Relaxed surfaces of CuZn2InSe4 (I-42m)

Miller indices refer to the conventional cell with roughly a = 5.8 Å, c = 11.6 Å. A slab's termination, or an adsorbate's site, needn't be the most stable one. Unless it was free, the lattice is the bulk crystal's, which may come from another functional.

A (001) slab with CO added as an adsorbate (1 C, 2 Cu, 2 In, 1 O, 8 Se and 4 Zn atoms), relaxed in r2SCAN with the first 11 atoms held:
18
Lattice="5.7345 0 0 0 5.7345 0 0 0 25.8369" pbc="T T F"
Zn 0 2.867 7.147
Se 4.175 1.243 7.248
Se 1.56 4.491 7.248
Cu 0 0 8.672
In 2.867 2.867 8.845
Se 1.313 1.337 10.268
Se 4.422 4.397 10.268
Zn 2.867 0 11.646
Zn 0 2.867 11.69
Se 4.18 1.53 13.069
Se 1.555 4.205 13.069
In 5.71 0.018 14.5
Cu 2.888 2.916 14.656
Se 1.497 1.462 16.055
Se 4.571 3.993 16.058
Zn 2.641 5.199 16.362
C 1.54 4.216 17.972
O 1.175 3.977 19.011

A (001) slab with CO added as an adsorbate (1 C, 2 Cu, 2 In, 1 O, 8 Se and 4 Zn atoms), relaxed in r2SCAN with the first 11 atoms held:
18
Lattice="5.7345 0 0 0 5.7345 0 0 0 25.8369" pbc="T T F"
Zn 0 2.867 7.147
Se 4.175 1.243 7.248
Se 1.56 4.491 7.248
Cu 0 0 8.672
In 2.867 2.867 8.845
Se 1.313 1.337 10.268
Se 4.422 4.397 10.268
Zn 2.867 0 11.646
Zn 0 2.867 11.69
Se 4.18 1.53 13.069
Se 1.555 4.205 13.069
In 5.733 0 14.489
Cu 2.867 2.874 14.669
Se 1.321 1.612 16.086
Se 4.441 4.1 16.086
Zn 2.859 5.701 16.221
O 1.655 4.393 18.847
C 0.86 3.726 19.29

A (001) slab (2 Cu, 2 In, 8 Se and 4 Zn atoms), relaxed in r2SCAN with the first 11 atoms held:
16
Lattice="5.7345 0 0 0 5.7345 0 0 0 25.8369" pbc="T T F"
Zn 0 2.867 7.147
Se 4.175 1.243 7.248
Se 1.56 4.491 7.248
Cu 0 0 8.672
In 2.867 2.867 8.845
Se 1.313 1.337 10.268
Se 4.422 4.397 10.268
Zn 2.867 0 11.646
Zn 0 2.867 11.69
Se 4.18 1.53 13.069
Se 1.555 4.205 13.069
In 0.002 0.005 14.491
Cu 2.864 2.88 14.667
Se 1.314 1.622 16.088
Se 4.433 4.109 16.088
Zn 2.871 5.731 16.188
